Relaxed structures from a DFT study of Al on Si's site next to Ga on Si's site in Si (Fd-3m)

They can include metastable forms and reference structures, such as a clean host or a free molecule. Learned potentials proposed many of the starting structures, and made any amorphous part.

A periodic cell (AlGaSi254), relaxed in HSE06:
256
Lattice="-10.8781 10.8781 10.8781 10.8781 -10.8781 10.8781 10.8781 10.8781 -10.8781" pbc="T T T"
Si 9.519 9.521 -9.519
Si 10.884 8.166 -8.16
Si 9.528 6.811 -6.799
Si 6.8 14.952 -6.796
Si 5.441 5.444 -5.437
Si 8.15 8.16 -5.449
Si 8.159 13.594 -5.44
Si 5.443 16.292 -5.416
Si 4.083 4.085 -4.073
Si 9.521 4.081 -4.078
Si 6.798 6.802 -4.078
Si 12.235 6.798 -4.084
Si 9.503 9.52 -4.095
Si 6.787 12.237 -4.089
Si 4.077 14.942 -4.064
Si 5.441 2.721 -2.714
Si 16.32 2.724 -2.718
Si 2.718 5.442 -2.717
Si 8.155 5.438 -2.721
Si 13.591 5.433 -2.725
Si 5.436 8.16 -2.719
Si 10.855 8.155 -2.744
Si 2.718 10.876 -2.719
Si 8.14 10.877 -2.737
Si 5.438 13.588 -2.711
Si 2.721 16.299 -2.701
Si 4.078 1.361 -1.359
Si 14.96 1.361 -1.361
Si 6.798 4.08 -1.356
Si 12.235 4.074 -1.361
Si 4.078 6.8 -1.358
Si 9.514 6.796 -1.362
Si 14.936 6.801 -1.357
Si 6.796 9.518 -1.361
Si 12.2 9.521 -1.397
Si 4.078 12.231 -1.354
Si 9.489 12.242 -1.386
Si 6.795 14.958 -1.359
Si 9.528 1.359 -1.348
Si 1.36 14.947 -1.348
Si 10.884 -0.001 0.008
Si 16.316 0.001 0.001
Si 2.716 2.721 -0.001
Si 8.15 2.709 0.001
Si 13.599 2.719 -0.001
Si 5.436 5.44 0.001
Si 10.855 5.414 -0.004
Si 13.487 8.134 -0.024
Si 2.718 8.159 0.001
Si 8.155 8.156 -0.002
Si 0.001 10.877 -0.001
Si 5.439 10.876 0.003
Si 10.836 10.877 -0.042
Si 2.721 13.591 0.008
Si 8.153 13.599 -0.002
Si 0.01 16.325 0.001
Si 4.079 -1.36 1.36
Si 9.519 -1.361 1.362
Si 14.957 -1.359 1.36
Si 1.359 1.36 1.359
Si 6.793 1.353 1.361
Si 12.241 1.36 1.363
Si 17.678 1.361 1.357
Si -1.358 4.077 1.359
Si 4.077 4.079 1.359
Si 9.503 4.064 1.361
Si 14.955 4.078 1.362
Si 1.358 6.797 1.357
Si 6.796 6.798 1.36
Si 12.2 6.762 1.363
Si -1.359 9.521 1.362
Si 4.079 9.519 1.36
Si 9.514 9.516 1.358
Si 1.359 12.234 1.363
Si 6.798 12.239 1.361
Si -1.344 14.973 1.361
Si 4.08 14.957 1.362
Si 1.366 17.683 1.361
Si 5.438 -2.719 2.721
Si 10.876 -2.721 2.723
Si 2.719 0 2.719
Si 8.158 -0.002 2.721
Si 13.597 -0.001 2.72
Si 19.036 0.001 2.718
Si 0 2.719 2.719
Si 5.431 2.713 2.718
Si 10.877 2.717 2.72
Si 16.318 2.719 2.718
Si -2.714 5.434 2.726
Si 2.718 5.44 2.718
Si 8.14 5.421 2.718
Si 13.595 5.435 2.722
Si 10.836 8.116 2.719
Si 0.001 8.157 2.718
Si 5.439 8.162 2.718
Si -2.715 10.88 2.722
Si 2.72 10.878 2.72
Si 8.157 10.876 2.718
Si 0.002 13.598 2.72
Si 5.44 13.599 2.722
Si -2.702 16.336 2.718
Si 2.721 16.318 2.72
Si 4.082 -4.081 4.081
Si 9.52 -4.084 4.082
Si 14.956 -4.079 4.081
Si 1.363 -1.357 4.08
Si 6.8 -1.363 4.081
Si 12.237 -1.361 4.08
Si 17.671 -1.359 4.073
Si -1.36 1.359 4.078
Si 4.076 1.356 4.08
Si 9.518 1.358 4.079
Si 14.954 1.36 4.076
Si 1.36 4.079 4.078
Si 6.787 4.069 4.079
Si 12.235 4.077 4.082
Si -1.355 6.798 4.082
Si 4.078 6.805 4.073
Si 9.489 6.772 4.083
Si 14.954 6.762 4.118
Si 12.205 9.394 4.112
Si -4.042 9.521 4.117
Si 1.359 9.521 4.076
Si 6.798 9.52 4.081
Si -1.357 12.241 4.082
Si 4.08 12.238 4.08
Si -4.053 14.986 4.083
Si 1.361 14.957 4.079
Si 5.442 -5.438 5.444
Si 2.72 -2.721 5.438
Si 8.157 -2.723 5.444
Si 13.595 -2.721 5.441
Si -0.001 0 5.437
Si 5.44 -0.001 5.438
Si 10.879 0 5.438
Si 16.309 -0.001 5.433
Si 2.719 2.72 5.437
Si 8.159 2.719 5.436
Si 13.597 2.717 5.44
Si 0.003 5.438 5.438
Si 5.438 5.447 5.429
Si 10.875 5.435 5.442
Si 2.721 8.166 5.433
Si 8.153 8.156 5.441
Si 0.002 10.878 5.44
Si 5.44 10.881 5.441
Si 10.881 10.854 5.436
Si -2.716 13.601 5.443
Si 2.72 13.597 5.439
Si 0.001 16.317 5.436
Si 13.598 8.116 5.481
Si -2.695 8.155 5.462
Si -5.397 10.877 5.481
Si 6.792 -4.073 6.81
Si 12.235 -4.084 6.797
Si 4.077 -1.358 6.798
Si 9.52 -1.361 6.797
Si 14.955 -1.361 6.798
Si 1.357 1.362 6.796
Si 6.8 1.362 6.794
Si 12.238 1.358 6.799
Si -1.362 4.081 6.796
Si 4.077 4.095 6.783
Si 9.517 4.076 6.801
Si -4.077 6.796 6.803
Si 1.36 6.811 6.789
Si 6.795 6.8 6.8
Si 12.234 6.772 6.828
Si -6.797 9.516 6.803
Si -1.344 9.52 6.814
Si 4.08 9.521 6.798
Si 9.512 9.514 6.805
Si -4.053 12.242 6.828
Si 1.361 12.237 6.799
Si 6.803 12.241 6.797
Si 4.08 14.956 6.797
Si 5.443 2.742 8.134
Si 2.721 5.457 8.141
Si 8.157 -5.438 8.16
Si 5.427 -2.708 8.174
Si 10.873 -2.723 8.16
Si 2.717 0.002 8.154
Si 8.164 0.006 8.153
Si -0.004 2.723 8.155
Si 10.881 2.719 8.158
Si -2.719 5.438 8.162
Si 8.159 5.442 8.158
Si -5.437 8.156 8.162
Si 0.01 8.16 8.167
Si 5.438 8.161 8.159
Si 10.876 8.156 8.164
Si -8.157 10.876 8.16
Si -2.702 10.877 8.177
Si 2.721 10.879 8.159
Si 8.156 10.879 8.161
Si 0.001 13.594 8.158
Si 9.52 -9.515 9.514
Si 6.792 -6.788 9.525
Si 12.235 -6.8 9.514
Si 9.507 -4.073 9.525
Si 12.237 -1.363 9.517
Si 6.796 -1.339 9.521
Si 4.076 1.398 9.481
Si 9.523 1.362 9.518
Si 1.356 4.108 9.492
Si 6.801 4.084 9.516
Si -6.799 6.798 9.521
Si -1.361 6.803 9.519
Si 4.079 6.802 9.518
Si 9.517 6.8 9.522
Si -9.52 9.52 9.519
Si -4.079 9.518 9.521
Si 1.366 9.52 9.524
Si 6.797 9.519 9.52
Si 2.72 2.762 10.836
Si 10.876 -10.875 10.877
Si 8.157 -8.154 10.875
Si 5.427 -5.424 10.89
Si 10.873 -5.438 10.875
Si 8.143 -2.708 10.89
Si 5.463 0.11 10.854
Si 8.183 2.742 10.874
Si -5.44 5.44 10.881
Si -0.002 5.444 10.876
Si 5.441 5.442 10.876
Si -8.157 8.162 10.878
Si -2.72 8.16 10.881
Si 2.721 8.158 10.881
Si 8.158 8.161 10.879
Si -5.442 10.876 10.878
Ga 4.285 -1.565 12.032
Si 1.327 1.392 12.114
Si 6.836 1.398 12.241
Si -1.366 4.085 12.234
Si 4.081 4.083 12.236
Si -4.081 6.8 12.239
Si 1.358 6.799 12.239
Si 6.799 6.802 12.238
Si 6.796 -4.077 12.259
Si 0.003 2.716 13.574
Si 5.481 2.762 13.597
Si -2.723 5.442 13.599
Si 2.721 5.44 13.596
Si 5.436 8.158 13.596
Si 5.463 -2.744 13.708
Al 2.554 0.165 13.763
Si -1.343 1.347 14.945
Si 1.372 4.062 14.945
Si 4.203 1.392 14.99
Si -4.075 4.078 14.961
Si -2.707 2.713 16.311
Si 2.743 2.716 16.314
Si 0.006 5.426 16.311
Si 1.372 1.347 17.66
Si -1.358 4.077 17.675
Si 0.007 2.713 19.024

A periodic cell (AlGaSi254, charge -1, net moment 1 μB), relaxed in HSE06:
256
Lattice="-10.8781 10.8781 10.8781 10.8781 -10.8781 10.8781 10.8781 10.8781 -10.8781" pbc="T T T"
Si 9.519 9.52 -9.519
Si 10.884 8.165 -8.159
Si 8.158 10.879 -8.16
Si 9.526 6.808 -6.8
Si 5.44 5.441 -5.437
Si 10.879 5.44 -5.44
Si 8.152 8.16 -5.447
Si 8.158 13.596 -5.44
Si 5.437 16.301 -5.423
Si 4.077 4.089 -4.07
Si 9.52 4.08 -4.079
Si 6.797 6.801 -4.079
Si 12.236 6.797 -4.08
Si 9.506 9.518 -4.091
Si 6.789 12.237 -4.087
Si 4.079 14.946 -4.067
Si 5.44 2.722 -2.718
Si 10.879 2.718 -2.719
Si 16.319 2.723 -2.719
Si 2.72 5.446 -2.712
Si 8.157 5.439 -2.719
Si 13.598 5.428 -2.73
Si 5.438 8.16 -2.718
Si 10.862 8.16 -2.736
Si 2.718 10.877 -2.719
Si 8.144 10.878 -2.734
Si 5.437 13.59 -2.713
Si 2.719 16.303 -2.705
Si 4.077 1.36 -1.362
Si 9.526 1.359 -1.35
Si 14.958 1.362 -1.36
Si 6.797 4.079 -1.358
Si 12.236 4.078 -1.361
Si 4.078 6.804 -1.355
Si 9.517 6.797 -1.361
Si 14.932 6.796 -1.363
Si 6.799 9.518 -1.359
Si 12.212 9.514 -1.378
Si 4.078 12.232 -1.354
Si 9.498 12.237 -1.378
Si 1.361 14.949 -1.35
Si 6.797 14.957 -1.358
Si 10.884 0 0.007
Si 16.314 0.001 0.003
Si 2.718 2.72 -0.002
Si 8.152 2.712 0.001
Si 13.599 2.722 0
Si 5.438 5.441 0.001
Si 10.862 5.423 0.001
Si 13.531 8.134 -0.025
Si 2.718 8.161 0.003
Si 8.161 8.16 0.002
Si 5.441 10.877 0.003
Si 10.855 10.887 -0.028
Si 2.72 13.592 0.007
Si 0.007 16.324 0.002
Si 4.078 -1.359 1.36
Si 9.519 -1.361 1.362
Si 14.956 -1.36 1.361
Si 1.362 1.357 1.359
Si 6.793 1.354 1.36
Si 12.241 1.362 1.362
Si 17.677 1.362 1.359
Si -1.353 4.072 1.36
Si 4.077 4.079 1.359
Si 9.506 4.067 1.36
Si 14.955 4.084 1.362
Si 1.357 6.798 1.359
Si 6.799 6.799 1.359
Si 12.212 6.78 1.355
Si 4.079 9.519 1.361
Si 9.524 9.518 1.36
Si 1.357 12.235 1.362
Si 6.801 12.238 1.361
Si -1.348 14.97 1.36
Si 4.08 14.957 1.362
Si 1.365 17.682 1.36
Si 5.436 -2.717 2.721
Si 10.877 -2.722 2.721
Si 2.72 -0.001 2.72
Si 8.158 -0.001 2.721
Si 13.598 0 2.719
Si 0.005 2.715 2.719
Si 5.432 2.714 2.719
Si 10.878 2.72 2.72
Si 16.317 2.722 2.718
Si -2.709 5.428 2.719
Si 2.718 5.44 2.718
Si 8.144 5.425 2.72
Si 13.597 5.445 2.72
Si 10.855 8.13 2.728
Si -0.003 8.159 2.718
Si 5.441 8.162 2.718
Si 2.719 10.877 2.719
Si 8.163 10.877 2.718
Si -0.001 13.598 2.72
Si 5.441 13.598 2.721
Si -2.706 16.332 2.72
Si 2.721 16.318 2.721
Si 4.08 -4.08 4.082
Si 9.518 -4.083 4.082
Si 14.956 -4.082 4.08
Si 1.363 -1.358 4.082
Si 6.799 -1.361 4.082
Si 12.24 -1.361 4.077
Si 17.671 -1.359 4.074
Si -1.359 1.359 4.079
Si 4.077 1.357 4.081
Si 9.519 1.359 4.078
Si 14.955 1.362 4.076
Si -4.078 4.078 4.081
Si 1.361 4.078 4.079
Si 6.789 4.071 4.078
Si 12.238 4.082 4.079
Si -1.359 6.797 4.081
Si 4.078 6.804 4.074
Si 9.497 6.78 4.078
Si 14.962 6.78 4.105
Si 12.209 9.446 4.108
Si -4.061 9.514 4.105
Si 1.357 9.521 4.076
Si 6.801 9.52 4.08
Si -1.363 12.237 4.079
Si 4.08 12.235 4.077
Si -4.061 14.978 4.078
Si 1.36 14.956 4.078
Si 5.441 -5.439 5.443
Si 2.721 -2.72 5.442
Si 8.158 -2.722 5.443
Si 13.596 -2.722 5.44
Si 0 0.001 5.44
Si 5.439 -0.001 5.442
Si 10.883 -0.001 5.434
Si 16.31 0 5.433
Si 2.718 2.72 5.44
Si 8.158 2.718 5.438
Si 13.597 2.72 5.439
Si 0.001 5.44 5.438
Si 5.437 5.446 5.431
Si 10.875 5.438 5.442
Si 2.72 8.166 5.433
Si 8.157 8.157 5.441
Si -0.001 10.879 5.439
Si 5.441 10.88 5.44
Si 10.876 10.853 5.441
Si -2.719 13.6 5.441
Si 2.72 13.593 5.434
Si 13.589 8.13 5.462
Si -2.704 8.16 5.455
Si -5.411 10.887 5.462
Si 9.519 -6.8 6.798
Si 6.792 -4.073 6.81
Si 12.235 -4.083 6.799
Si 4.077 -1.358 6.803
Si 9.526 -1.359 6.791
Si 14.955 -1.361 6.798
Si 1.36 1.359 6.802
Si 6.8 1.362 6.798
Si 12.239 1.359 6.798
Si -1.361 4.08 6.797
Si 4.079 4.092 6.787
Si 9.518 4.078 6.799
Si -4.078 6.797 6.8
Si 1.36 6.808 6.791
Si 6.796 6.8 6.799
Si 12.239 6.78 6.82
Si -1.348 9.518 6.811
Si 4.08 9.52 6.798
Si 9.509 9.521 6.809
Si -4.061 12.237 6.819
Si 1.36 12.237 6.798
Si 6.802 12.241 6.799
Si 4.078 14.95 6.791
Si 8.169 -0.001 8.148
Si 5.437 2.735 8.142
Si 2.719 5.453 8.144
Si 8.157 -5.438 8.16
Si 5.431 -2.712 8.176
Si 10.874 -2.722 8.159
Si 2.719 0.001 8.165
Si -0.003 2.722 8.158
Si 10.879 2.718 8.159
Si -2.72 5.439 8.16
Si 8.158 5.441 8.159
Si -5.441 8.16 8.156
Si 0.007 8.16 8.165
Si 5.437 8.159 8.16
Si 10.876 8.157 8.16
Si -2.706 10.879 8.173
Si 2.721 10.879 8.159
Si 8.151 10.877 8.166
Si 9.518 -9.516 9.515
Si 6.792 -6.788 9.525
Si 12.235 -6.799 9.515
Si 9.507 -4.073 9.525
Si 12.235 -1.361 9.518
Si 6.802 -1.334 9.515
Si 4.084 1.386 9.5
Si 9.519 1.362 9.517
Si 1.361 4.1 9.5
Si 6.8 4.081 9.517
Si -6.799 6.799 9.518
Si -1.36 6.801 9.52
Si 4.079 6.799 9.519
Si 9.518 6.8 9.521
Si -4.08 9.518 9.518
Si 1.365 9.519 9.524
Si 6.794 9.519 9.523
Si 10.877 -10.877 10.876
Si 8.158 -8.155 10.876
Si 5.431 -5.422 10.886
Si 10.874 -5.439 10.876
Si 8.141 -2.712 10.886
Si 10.875 -0.001 10.878
Si 5.463 0.066 10.854
Si -2.722 2.722 10.877
Si 2.711 2.743 10.85
Si 8.175 2.735 10.88
Si -5.441 5.441 10.879
Si -0.002 5.441 10.877
Si 5.437 5.436 10.88
Si -8.158 8.162 10.877
Si -2.721 8.16 10.879
Si 2.721 8.157 10.881
Si 8.157 8.159 10.88
Si -5.442 10.877 10.876
Ga 4.182 -1.463 12.134
Si 9.513 -1.358 12.24
Si 1.331 1.388 12.165
Si 6.817 1.386 12.233
Si -1.37 4.089 12.24
Si 4.079 4.073 12.238
Si -4.084 6.804 12.239
Si 1.359 6.796 12.24
Si 6.798 6.799 12.238
Si 6.802 -4.082 12.263
Al 2.678 0.042 13.64
Si 8.152 0.001 13.598
Si -0.002 2.721 13.573
Si 5.467 2.743 13.606
Si -2.727 5.446 13.597
Si 2.721 5.435 13.596
Si 5.436 8.157 13.596
Si 5.463 -2.744 13.664
Si -1.343 1.352 14.95
Si 4.151 1.389 14.986
Si -4.076 4.079 14.96
Si 1.367 4.063 14.95
Si -2.709 2.713 16.311
Si 2.744 2.721 16.319
Si 0.006 5.429 16.311
Si 4.079 -1.36 17.671
Si 1.367 1.352 17.66
Si 2.721 -0.001 19.032
Si 0.006 2.713 19.026
Si 1.359 -1.358 20.394

A periodic cell (AlGaSi254, charge -2), relaxed in HSE06:
256
Lattice="-10.8781 10.8781 10.8781 10.8781 -10.8781 10.8781 10.8781 10.8781 -10.8781" pbc="T T T"
Si 9.527 9.519 -9.519
Si 10.89 8.159 -8.159
Si 8.164 10.877 -8.159
Si 9.523 6.803 -6.803
Si 6.801 9.519 -6.8
Si 10.878 5.439 -5.439
Si 16.31 5.417 -5.418
Si 8.159 8.157 -5.438
Si 5.44 10.877 -5.44
Si 10.856 10.871 -5.418
Si 9.517 4.079 -4.079
Si 14.959 4.063 -4.063
Si 6.8 6.797 -4.08
Si 12.242 6.803 -4.085
Si 4.079 9.517 -4.079
Si 9.501 9.521 -4.063
Si 6.797 12.239 -4.077
Si 5.414 2.736 -2.737
Si 10.871 2.714 -2.714
Si 16.316 2.708 -2.708
Si 8.153 5.433 -2.714
Si 13.596 5.437 -2.72
Si 5.437 8.155 -2.719
Si 10.876 8.157 -2.72
Si 2.724 10.879 -2.715
Si 8.147 10.878 -2.708
Si 5.44 13.601 -2.719
Si 2.728 16.308 -2.729
Si 4.077 1.385 -1.385
Si 9.504 1.358 -1.359
Si 14.955 1.353 -1.353
Si 1.354 4.084 -1.352
Si 6.797 4.065 -1.359
Si 12.236 4.08 -1.361
Si 4.08 6.793 -1.359
Si 9.519 6.797 -1.361
Si 1.365 9.518 -1.355
Si 6.792 9.517 -1.353
Si 4.08 12.241 -1.358
Si 4.064 17.675 -1.371
Si 0.016 -0.002 0.002
Ga 5.464 0.025 -0.025
Si 10.868 0 0
Si 16.318 -0.002 0.002
Si 2.715 2.715 -0.016
Si 8.175 2.736 0.024
Si 13.594 2.719 0.001
Si 5.438 5.429 0
Si 10.894 5.455 0.002
Si 2.722 8.155 0.001
Si 8.157 8.155 0.001
Si 0 10.879 0
Si 5.437 10.88 0.002
Si 2.72 13.603 0.001
Si 2.679 18.997 -0.022
Si 1.339 17.657 1.338
Al 4.071 -1.369 1.367
Si 9.501 -1.358 1.358
Si 14.956 -1.358 1.358
Si 1.358 1.371 1.374
Si 6.823 1.385 1.362
Si 12.231 1.359 1.358
Si 17.68 1.357 1.359
Si 4.081 4.063 1.358
Si 9.538 4.1 1.352
Si 14.956 4.079 1.359
Si 1.36 6.795 1.361
Si 6.798 6.793 1.359
Si 12.249 6.81 1.359
Si -1.361 9.519 1.361
Si 4.081 9.517 1.358
Si 9.518 9.517 1.359
Si 1.36 12.241 1.359
Si 6.796 12.241 1.359
Si 4.079 14.967 1.359
Si 10.869 -2.715 2.715
Si 16.318 -2.713 2.713
Si 8.154 0.015 2.724
Si 13.594 -0.001 2.716
Si -0.009 2.729 2.711
Si 5.454 2.716 2.724
Si 10.875 2.721 2.721
Si 16.317 2.715 2.715
Si 2.724 5.43 2.715
Si 8.16 5.436 2.721
Si 13.599 5.441 2.721
Si 0.002 8.157 2.718
Si 5.437 8.155 2.717
Si 10.88 8.16 2.721
Si -2.721 10.877 2.723
Si 2.726 10.88 2.713
Si 8.154 10.879 2.715
Si -0.002 13.598 2.721
Si 5.438 13.603 2.719
Si -2.719 16.316 2.721
Si 2.72 16.329 2.719
Si 5.461 -2.759 2.759
Si 2.68 0.022 2.758
Si 4.101 -4.099 4.099
Si 9.516 -4.079 4.079
Si 14.957 -4.068 4.068
Si 6.81 -1.374 4.081
Si 12.234 -1.361 4.078
Si 1.34 -1.338 4.099
Si -1.357 1.362 4.081
Si 4.064 1.371 4.081
Si 9.523 1.352 4.084
Si 14.956 1.354 4.074
Si 1.359 4.077 4.079
Si 6.79 4.084 4.084
Si 12.237 4.078 4.078
Si 17.675 4.075 4.074
Si -1.362 6.8 4.08
Si 4.078 6.795 4.078
Si 9.516 6.798 4.078
Si -4.08 9.519 4.085
Si 1.371 9.519 4.068
Si 6.793 9.518 4.074
Si -1.359 12.239 4.081
Si 4.08 12.241 4.079
Si 9.514 12.236 4.074
Si -4.078 14.958 4.081
Si 1.364 14.963 4.075
Si 10.877 -5.438 5.438
Si 16.314 -5.423 5.423
Si 2.72 -2.719 5.427
Si 8.168 -2.711 5.448
Si 13.596 -2.718 5.437
Si 5.437 -0.002 5.423
Si 10.884 0.003 5.446
Si -2.72 2.719 5.438
Si 2.728 2.729 5.448
Si 8.158 2.719 5.436
Si 13.599 2.713 5.433
Si 0.001 5.438 5.438
Si 5.441 5.445 5.446
Si 10.879 5.44 5.44
Si 16.319 5.432 5.433
Si -2.718 8.157 5.442
Si 2.721 8.157 5.437
Si 8.152 8.16 5.433
Si -5.44 10.878 5.449
Si 0.016 10.876 5.423
Si 5.438 10.879 5.439
Si 10.87 10.881 5.433
Si -2.725 13.592 5.445
Si 2.718 13.598 5.441
Si 9.519 -6.8 6.8
Si 14.964 -6.778 6.778
Si 6.8 -4.081 6.796
Si 12.239 -4.08 6.8
Si 4.079 -1.359 6.789
Si 9.529 -1.362 6.808
Si 1.358 1.362 6.796
Si 6.794 1.355 6.79
Si 12.242 1.358 6.803
Si -1.362 4.081 6.8
Si 4.077 4.09 6.808
Si 9.516 4.078 6.797
Si 14.955 4.07 6.788
Si -4.088 6.794 6.794
Si 1.359 6.8 6.8
Si 6.797 6.804 6.803
Si 12.237 6.799 6.801
Si -6.797 9.52 6.815
Si -1.34 9.525 6.778
Si 4.078 9.519 6.799
Si 9.509 9.516 6.788
Si -4.081 12.237 6.813
Si 1.358 12.239 6.798
Si 6.8 12.236 6.801
Si 10.869 8.167 8.149
Si -2.703 10.854 8.142
Si 10.881 -8.159 8.159
Si 8.157 -5.438 8.158
Si 13.596 -5.442 8.156
Si 5.438 -2.719 8.153
Si 10.884 -2.718 8.165
Si 2.72 -0.001 8.153
Si 8.158 0.001 8.155
Si 0.001 2.719 8.158
Si 5.44 2.719 8.155
Si 10.879 2.72 8.159
Si -2.72 5.442 8.159
Si 2.721 5.445 8.165
Si 8.159 5.44 8.159
Si -5.424 8.155 8.163
Si -0.003 8.157 8.156
Si 5.439 8.163 8.163
Si -8.163 10.894 8.163
Si 2.716 10.877 8.159
Si 8.162 10.879 8.159
Si 9.527 -9.523 9.523
Si 6.8 -6.801 9.52
Si 4.08 -4.079 9.515
Si 9.514 -4.074 9.52
Si 1.36 -1.359 9.515
Si 6.796 -1.359 9.515
Si -1.362 1.361 9.52
Si 4.08 1.357 9.515
Si 9.516 1.358 9.517
Si -4.084 4.088 9.523
Si 1.364 4.075 9.52
Si 6.797 4.077 9.517
Si 12.236 4.082 9.516
Si -1.355 6.794 9.526
Si 4.078 6.804 9.524
Si 9.521 6.797 9.516
Si -4.055 9.516 9.493
Si 1.353 9.519 9.519
Si 6.802 9.519 9.521
Si 12.236 9.504 9.507
Si 8.162 -8.159 10.877
Si 5.438 -5.439 10.877
Si 10.87 -5.433 10.875
Si 2.726 -2.713 10.876
Si 8.154 -2.715 10.877
Si 0 -0.001 10.877
Si 5.437 -0.002 10.877
Si -2.721 2.723 10.877
Si 2.724 2.715 10.877
Si 8.147 2.708 10.878
Si 0.006 5.432 10.875
Si 5.44 5.439 10.879
Si 10.856 5.417 10.885
Si -5.441 5.455 10.88
Si -2.724 8.154 10.862
Si 2.715 8.161 10.879
Si 8.164 8.159 10.879
Si 9.509 -6.788 12.24
Si 6.793 -4.074 12.238
Si 4.081 -1.358 12.239
Si 1.365 1.354 12.238
Si 6.792 1.353 12.24
Si -1.35 4.07 12.24
Si 4.079 4.079 12.239
Si 9.501 4.063 12.235
Si 1.355 6.8 12.239
Si 6.801 6.799 12.237
Si -4.068 6.797 12.252
Si 8.152 -5.433 13.596
Si 5.437 -2.717 13.601
Si 2.722 -0.001 13.601
Si 0.006 2.713 13.596
Si 5.438 2.719 13.601
Si -2.71 5.43 13.589
Si 2.717 5.441 13.596
Si 4.078 -4.078 14.961
Si 1.36 -1.361 14.961
Si 4.08 1.359 14.964
Si -4.078 4.082 14.959
Si 1.361 4.078 14.958
Si 2.724 -2.715 16.326
Si -2.721 2.72 16.316
Si 2.718 2.722 16.32
Si 1.354 1.352 17.672
